Relaxed point defects in ZrScMgN3 (C2/m)

Each is one defect in a periodic cell, named by the atoms that it adds and removes. Nearby atoms may have rearranged, and its site needn't be the most stable one. Unless it was free, the lattice is the bulk crystal's, which may come from another functional.

One N vacancy (Mg16N47Sc16Zr16), relaxed in r2SCAN:
95
Lattice="3.7252 0 -10.352 -5.5432 -9.5791 0.013 3.7252 19.1583 -10.352" pbc="T T T"
N 5.555 14.365 -19.433
Mg 0.98 6.381 -18.106
Mg 3.773 11.196 -18.082
Sc 3.75 14.371 -18.1
N 1.87 8 -16.774
N 1.87 11.158 -16.774
N 4.646 12.783 -16.773
N 4.643 15.954 -16.771
Zr 0.047 1.611 -15.512
Zr 2.816 6.397 -15.521
Zr 0.041 7.967 -15.497
Sc 2.817 9.579 -15.534
Zr 2.816 12.762 -15.521
Sc 5.588 14.369 -15.533
N 0.987 3.203 -14.27
N 3.691 4.792 -14.254
N 0.988 6.376 -14.266
N 3.76 7.995 -14.278
N 3.76 11.164 -14.278
N 3.691 14.366 -14.254
N 0.923 0 -14.245
N 0.922 9.579 -14.245
Sc -0.881 0 -12.933
Mg 1.87 1.577 -12.946
Sc 1.879 4.805 -12.939
Mg -0.879 6.349 -12.941
Mg 4.655 6.365 -12.941
Mg 1.899 8.001 -12.946
Sc -0.886 9.579 -12.918
Mg 1.899 11.157 -12.946
Mg 4.655 12.794 -12.941
N 0.01 -1.589 -11.588
N 0.01 1.589 -11.588
N 2.787 3.197 -11.593
N 0.077 4.789 -11.61
N 2.783 6.374 -11.595
N 0.006 8.005 -11.571
N 2.844 9.579 -11.616
N 0.006 11.153 -11.571
N 2.783 12.785 -11.595
N 2.787 15.962 -11.593
Zr 3.688 1.683 -10.418
Sc 1.034 9.579 -10.405
Zr 3.688 17.476 -10.418
Zr 0.934 -3.199 -10.339
Zr -1.799 -1.607 -10.338
Sc 0.971 0 -10.34
Zr -1.799 1.607 -10.338
Zr 0.934 3.199 -10.339
Sc 3.718 4.809 -10.345
Zr 0.954 6.411 -10.338
Zr 0.954 12.747 -10.338
Sc 3.718 14.349 -10.345
N -0.88 -6.395 -9.099
N -0.873 -3.205 -9.092
N 1.914 -1.583 -9.108
N -0.936 0 -9.072
N 1.914 1.583 -9.108
N -0.873 3.205 -9.092
N 1.83 4.793 -9.081
N -0.88 6.395 -9.099
N 1.894 8.002 -9.107
N 1.894 11.156 -9.107
Mg -2.745 -6.381 -7.754
Sc 2.79 9.579 -7.765
Mg -2.746 -3.218 -7.745
Mg 0.012 -1.579 -7.75
Sc 2.72 0 -7.723
Mg 0.012 1.579 -7.75
Mg -2.746 3.218 -7.745
Sc 0.025 4.787 -7.748
Mg 0.048 7.962 -7.73
N -1.784 -4.793 -6.435
N -1.852 -1.586 -6.412
N 0.99 0 -6.447
N -1.852 1.586 -6.412
N 0.918 3.205 -6.419
N -1.784 4.793 -6.435
N 0.921 6.376 -6.421
N 0.986 9.579 -6.444
Zr -0.91 -3.183 -5.168
Zr -3.678 -1.611 -5.16
Sc -0.914 0 -5.165
Zr -0.91 3.183 -5.168
Sc 1.863 4.789 -5.181
Zr -3.684 -7.967 -5.145
N -2.737 -6.376 -3.914
N -2.738 -3.203 -3.918
N 0.036 -1.587 -3.922
N 0.036 1.587 -3.922
Mg -4.604 -6.349 -2.589
Sc -1.846 -4.805 -2.586
Mg -1.856 -1.577 -2.594
N -3.649 -4.789 -1.258
N -0.865 0 -1.25
